Relaxed structures from a DFT study of these cases:
- Ge on Si's site in RhSi (Pnma)
- Ge on Rh's site in RhSi (Pnma)

They can include metastable forms and reference structures, such as a clean host or a free molecule. Learned potentials proposed many of the starting structures, and made any amorphous part.

A periodic cell (GeRh96Si95), relaxed in r2SCAN:
192
Lattice="-11.0899 9.2842 0 11.0899 9.2842 0 0 -9.2842 -12.7443" pbc="T T T"
Si 1.753 -6.961 -12.379
Si -3.794 -3.865 -12.378
Si 1.755 -3.867 -12.379
Si -9.333 -0.771 -12.384
Si -3.794 -0.777 -12.378
Si 1.755 -0.775 -12.379
Si 7.288 -0.76 -12.377
Si -3.795 2.313 -12.378
Si 1.753 2.319 -12.379
Si 7.295 2.329 -12.378
Si -3.802 5.402 -12.377
Si 1.757 5.413 -12.384
Rh -5.532 -2.321 -11.455
Rh 0.013 -2.321 -11.45
Rh 5.556 -2.321 -11.455
Rh -5.533 0.77 -11.454
Rh 5.555 0.778 -11.453
Rh -5.535 3.864 -11.453
Rh 0.012 3.869 -11.454
Rh 5.557 3.872 -11.454
Rh 0.012 10.058 -11.454
Rh 0.013 -5.412 -11.45
Rh 0.013 0.77 -11.45
Rh 0.036 6.963 -11.434
Rh 8.328 0.777 -10.85
Rh -2.762 3.865 -10.85
Rh 2.791 6.963 -10.85
Rh -2.76 -5.41 -10.846
Rh 2.785 -5.416 -10.847
Rh -2.759 -2.321 -10.845
Rh 2.785 -2.321 -10.846
Rh -8.305 0.774 -10.849
Rh -2.76 0.768 -10.846
Rh 2.785 0.774 -10.847
Rh 2.785 3.868 -10.849
Rh -2.773 6.963 -10.822
Si -1.018 -3.867 -9.917
Si -6.563 -0.775 -9.921
Si -1.018 -0.775 -9.917
Si 4.524 -0.773 -9.923
Si -6.565 2.318 -9.922
Si -1.017 2.32 -9.922
Si 4.525 2.324 -9.922
Si 10.073 2.322 -9.922
Si -6.566 5.415 -9.923
Si -1.024 5.416 -9.922
Si 4.527 5.417 -9.921
Si -1.024 8.511 -9.922
Si 1.019 -5.417 -9.191
Si -4.525 -2.321 -9.191
Si 1.02 -2.321 -9.189
Si -4.525 0.773 -9.193
Si 1.019 0.774 -9.191
Si 6.562 0.775 -9.194
Si -4.528 3.868 -9.194
Si 1.018 3.871 -9.196
Si 6.565 3.869 -9.193
Si -4.531 6.963 -9.19
Si 1.024 6.963 -9.193
Si 1.018 10.055 -9.196
Rh -2.784 -0.773 -8.264
Rh 2.759 -0.773 -8.266
Rh -8.33 2.318 -8.269
Rh -2.786 2.324 -8.271
Rh 2.76 2.324 -8.269
Rh 8.304 2.318 -8.271
Rh -8.331 5.415 -8.266
Rh -2.787 5.411 -8.266
Rh 2.762 5.417 -8.269
Rh 8.306 5.415 -8.264
Rh -2.787 8.516 -8.266
Rh 2.762 8.51 -8.269
Rh -0.012 -3.871 -7.658
Rh -5.555 -0.773 -7.66
Rh -0.012 -0.771 -7.658
Rh 5.53 -0.773 -7.663
Rh -5.558 2.32 -7.663
Rh -0.012 2.326 -7.663
Rh 5.532 2.322 -7.663
Rh -5.56 5.415 -7.663
Rh -0.012 5.418 -7.664
Rh 5.534 5.415 -7.66
Rh -0.012 8.508 -7.664
Rh -0.012 11.6 -7.663
Si -1.753 -2.321 -6.732
Si -1.754 0.778 -6.737
Si 3.789 0.775 -6.737
Si -7.301 3.867 -6.737
Si -1.753 3.87 -6.737
Si 3.793 3.87 -6.737
Si 9.336 3.864 -6.737
Si -7.303 6.963 -6.734
Si -1.754 6.963 -6.739
Si 3.797 6.963 -6.736
Si -1.753 10.056 -6.737
Si 3.793 10.056 -6.737
Si -3.789 -0.772 -6.002
Si 1.751 -0.773 -6.003
Si -3.793 2.327 -6.013
Si 1.754 2.327 -6.01
Si 7.297 2.315 -6.013
Si -9.339 5.415 -6.003
Si -3.794 5.417 -6.011
Si 1.755 5.419 -6.011
Si 7.301 5.414 -6.002
Si -3.794 8.509 -6.011
Si 1.755 8.507 -6.011
Si 1.754 11.599 -6.01
Rh 0.009 -2.321 -5.077
Rh 0.014 0.785 -5.084
Rh -5.534 3.871 -5.084
Rh 0.014 3.878 -5.084
Rh 5.557 3.867 -5.082
Rh -5.535 6.963 -5.084
Rh 0.013 6.963 -5.084
Rh 5.561 6.963 -5.079
Rh 0.014 10.048 -5.084
Rh -5.534 10.056 -5.084
Rh 5.557 10.059 -5.082
Rh 0.014 13.141 -5.084
Rh -2.76 0.792 -4.485
Rh 2.786 0.779 -4.478
Rh -8.304 3.863 -4.478
Rh -2.76 3.874 -4.478
Rh 2.787 3.874 -4.478
Rh 8.33 3.85 -4.485
Rh -8.311 6.963 -4.472
Rh -2.762 6.963 -4.477
Rh 2.788 6.963 -4.477
Rh 8.331 6.963 -4.469
Rh -2.76 10.052 -4.478
Rh 2.787 10.052 -4.478
Si -1.018 -0.763 -3.556
Si -1.02 2.332 -3.551
Si 4.525 2.32 -3.552
Si -6.567 5.417 -3.552
Si -6.567 8.509 -3.552
Si -1.02 11.594 -3.551
Si 4.525 11.606 -3.552
Si -1.018 14.689 -3.556
Si -1.02 5.42 -3.55
Si 4.531 5.418 -3.548
Si -1.02 8.507 -3.55
Si 4.531 8.509 -3.548
Si 1.024 0.796 -2.83
Si -4.529 3.874 -2.826
Si 1.023 3.878 -2.827
Si 6.561 3.857 -2.828
Si -10.083 6.963 -2.805
Si -4.528 6.963 -2.824
Si 1.022 6.963 -2.824
Si 6.577 6.963 -2.808
Si 1.023 10.048 -2.827
Si -4.529 10.053 -2.826
Si 6.561 10.07 -2.828
Si 1.024 13.131 -2.83
Rh -2.786 2.348 -1.895
Rh 2.761 2.329 -1.898
Rh -2.785 5.419 -1.895
Rh 2.761 5.419 -1.896
Rh -8.326 8.516 -1.896
Rh -2.785 8.507 -1.895
Rh 2.761 8.508 -1.896
Rh 8.294 8.583 -1.924
Rh -2.786 11.578 -1.895
Rh 2.761 11.598 -1.898
Rh -2.796 14.628 -1.924
Rh 2.764 14.695 -1.896
Rh 0.003 -0.716 -1.307
Rh -0.012 2.345 -1.29
Rh -5.556 5.417 -1.291
Rh -0.011 5.42 -1.288
Rh 5.531 5.409 -1.289
Rh -5.556 8.509 -1.291
Rh -0.011 8.507 -1.288
Rh 5.531 8.517 -1.289
Rh -5.559 11.599 -1.29
Rh -0.012 11.582 -1.29
Rh 5.531 11.612 -1.29
Rh 0.003 14.642 -1.307
Si -1.752 3.879 -0.356
Si 3.791 3.869 -0.363
Si -7.299 6.963 -0.369
Si -1.752 6.963 -0.36
Si 3.796 6.963 -0.364
Si -1.752 10.047 -0.356
Si -7.299 10.059 -0.365
Si 3.791 10.057 -0.363
Si 9.337 10.083 -0.363
Si -1.753 13.128 -0.363
Si 3.791 13.151 -0.365
Ge -1.75 16.247 -0.388

A periodic cell (GeRh95Si96), relaxed in r2SCAN:
192
Lattice="-11.0899 9.2842 0 11.0899 9.2842 0 0 -9.2842 -12.7443" pbc="T T T"
Si 1.749 -6.963 -12.374
Si -3.797 -3.864 -12.364
Si 1.761 -3.866 -12.373
Si -9.336 -0.771 -12.378
Si -3.797 -0.778 -12.364
Si 1.761 -0.776 -12.373
Si 7.297 -0.769 -12.391
Si -3.789 2.313 -12.384
Si 1.749 2.321 -12.374
Si 7.301 2.329 -12.384
Si -3.793 5.411 -12.391
Si 1.754 5.413 -12.378
Rh -5.533 -2.321 -11.45
Rh 5.555 -2.321 -11.48
Rh -5.534 0.779 -11.451
Rh 5.555 0.781 -11.453
Rh -5.535 3.862 -11.453
Rh 0.007 3.866 -11.465
Rh 5.556 3.863 -11.451
Rh 0.013 6.963 -11.475
Rh 0.007 10.061 -11.465
Rh 0.009 -5.411 -11.444
Rh 0.011 -2.321 -11.429
Rh 0.009 0.769 -11.444
Rh 8.327 0.769 -10.873
Rh -2.763 3.873 -10.873
Rh -2.761 6.963 -10.88
Rh 2.786 6.963 -10.852
Rh -2.763 -5.416 -10.835
Rh 2.781 -5.419 -10.844
Rh -2.762 -2.321 -10.811
Rh 2.783 -2.321 -10.84
Rh -8.307 0.772 -10.85
Rh -2.763 0.774 -10.835
Rh 2.781 0.777 -10.844
Rh 2.783 3.87 -10.85
Si -1.017 -3.875 -9.909
Si -6.561 -0.769 -9.926
Si -1.017 -0.767 -9.909
Si 4.519 -0.775 -9.931
Si -6.565 2.325 -9.921
Si -1.019 2.329 -9.926
Si 4.525 2.317 -9.921
Si 10.071 2.313 -9.926
Si -6.571 5.418 -9.931
Si -1.016 5.418 -9.937
Si 4.529 5.411 -9.926
Si -1.016 8.508 -9.937
Si 1.02 -5.436 -9.192
Si -4.538 -2.321 -9.181
Si 1.019 -2.321 -9.167
Si -4.536 0.799 -9.192
Si 1.02 0.794 -9.192
Si 6.562 0.758 -9.205
Si 6.554 3.843 -9.192
Si -4.527 3.884 -9.205
Si 1.022 3.883 -9.206
Si -4.525 6.963 -9.215
Si 1.025 6.963 -9.209
Si 1.022 10.043 -9.206
Rh 2.757 -0.767 -8.265
Rh -8.326 2.314 -8.27
Rh 2.764 2.328 -8.27
Rh 8.307 2.289 -8.269
Rh -2.783 2.353 -8.269
Rh -8.333 5.409 -8.265
Rh -2.782 5.426 -8.286
Rh 2.767 5.422 -8.271
Rh -2.782 8.5 -8.286
Rh 2.767 8.505 -8.271
Rh -2.784 -0.74 -8.231
Rh 8.306 5.382 -8.231
Rh -5.561 -0.758 -7.661
Rh 5.529 -0.79 -7.674
Rh -5.556 2.348 -7.66
Rh 5.534 2.294 -7.66
Rh -0.004 2.36 -7.666
Rh -5.561 5.432 -7.674
Rh -0.005 5.43 -7.67
Rh 5.529 5.4 -7.661
Rh -0.005 8.496 -7.67
Rh -0.004 11.566 -7.666
Rh 0 -3.907 -7.636
Rh 0 -0.735 -7.636
Si -1.669 -2.321 -6.89
Si -1.735 0.82 -6.738
Si 3.787 0.771 -6.738
Si 9.355 3.822 -6.738
Si -7.303 3.871 -6.738
Si -1.744 3.897 -6.739
Si 3.796 3.865 -6.74
Si -7.323 6.963 -6.733
Si -1.746 6.963 -6.741
Si 3.81 6.963 -6.731
Si -1.744 10.029 -6.739
Si 3.796 10.061 -6.74
Si 1.747 -0.763 -5.985
Si -3.829 -0.656 -6.035
Si 1.764 2.345 -6.013
Si 7.299 2.263 -6.01
Si -3.79 2.379 -6.01
Si 7.261 5.298 -6.035
Si -9.343 5.405 -5.985
Si -3.8 5.436 -6.025
Si 1.769 5.428 -6.013
Si -3.8 8.49 -6.025
Si 1.769 8.498 -6.013
Si 1.764 11.582 -6.013
Rh -0.104 -2.321 -5.05
Rh 0.014 0.844 -5.091
Rh 5.565 3.837 -5.078
Rh -5.538 3.898 -5.086
Rh 0.02 3.912 -5.082
Rh -5.55 6.963 -5.087
Rh 0.022 6.963 -5.083
Rh 5.638 6.963 -5.084
Rh -5.538 10.029 -5.086
Rh 0.02 10.015 -5.082
Rh 5.565 10.089 -5.078
Rh 0.014 13.082 -5.091
Rh -2.754 0.834 -4.474
Rh 2.78 0.787 -4.474
Rh 8.336 3.808 -4.474
Rh -8.31 3.855 -4.474
Rh -2.759 3.921 -4.476
Rh 2.795 3.878 -4.477
Rh -8.343 6.963 -4.465
Rh -2.764 6.963 -4.477
Rh 2.809 6.963 -4.466
Rh -2.759 10.006 -4.476
Rh 2.795 10.048 -4.477
Ge 8.362 6.963 -4.317
Si 4.538 5.397 -3.566
Si 4.538 8.529 -3.566
Si -0.922 -0.627 -3.526
Si 4.529 2.298 -3.547
Si -1.01 2.383 -3.546
Si -6.579 5.424 -3.548
Si -1.015 5.438 -3.534
Si -6.579 8.502 -3.548
Si -1.015 8.488 -3.534
Si -1.01 11.544 -3.546
Si 4.529 11.629 -3.547
Si -0.922 14.554 -3.526
Si 1.048 0.824 -2.802
Si 6.579 3.823 -2.819
Si -4.524 3.896 -2.825
Si 1.033 3.892 -2.819
Si -10.096 6.963 -2.806
Si -4.533 6.963 -2.825
Si 1.042 6.963 -2.817
Si -4.524 10.031 -2.825
Si 1.033 10.034 -2.819
Si 6.579 10.103 -2.819
Si 1.048 13.102 -2.802
Si 6.431 6.963 -2.691
Rh 8.308 8.461 -1.984
Rh -2.782 14.75 -1.984
Rh 2.768 2.327 -1.894
Rh -2.776 2.366 -1.9
Rh -2.783 5.444 -1.881
Rh 2.777 5.412 -1.896
Rh -8.338 8.51 -1.897
Rh -2.783 8.482 -1.881
Rh 2.777 8.514 -1.896
Rh -2.776 11.56 -1.9
Rh 2.768 11.599 -1.894
Rh 2.752 14.7 -1.897
Rh -0.018 -0.744 -1.288
Rh -0.009 2.359 -1.287
Rh 5.542 5.325 -1.278
Rh -5.561 5.422 -1.284
Rh -0.003 5.431 -1.277
Rh -5.561 8.504 -1.284
Rh -0.003 8.495 -1.277
Rh 5.542 8.601 -1.278
Rh -5.552 11.572 -1.291
Rh -0.009 11.567 -1.287
Rh 5.538 11.639 -1.291
Rh -0.018 14.671 -1.288
Si -1.755 3.892 -0.351
Si 3.785 3.853 -0.351
Si -7.303 6.963 -0.363
Si 3.798 6.963 -0.373
Si -1.755 10.035 -0.351
Si -7.302 10.053 -0.362
Si 3.785 10.074 -0.351
Si 9.331 10.069 -0.397
Si -1.759 13.142 -0.397
Si 3.788 13.158 -0.362
Si -1.741 16.247 -0.388
Si -1.748 6.963 -0.333
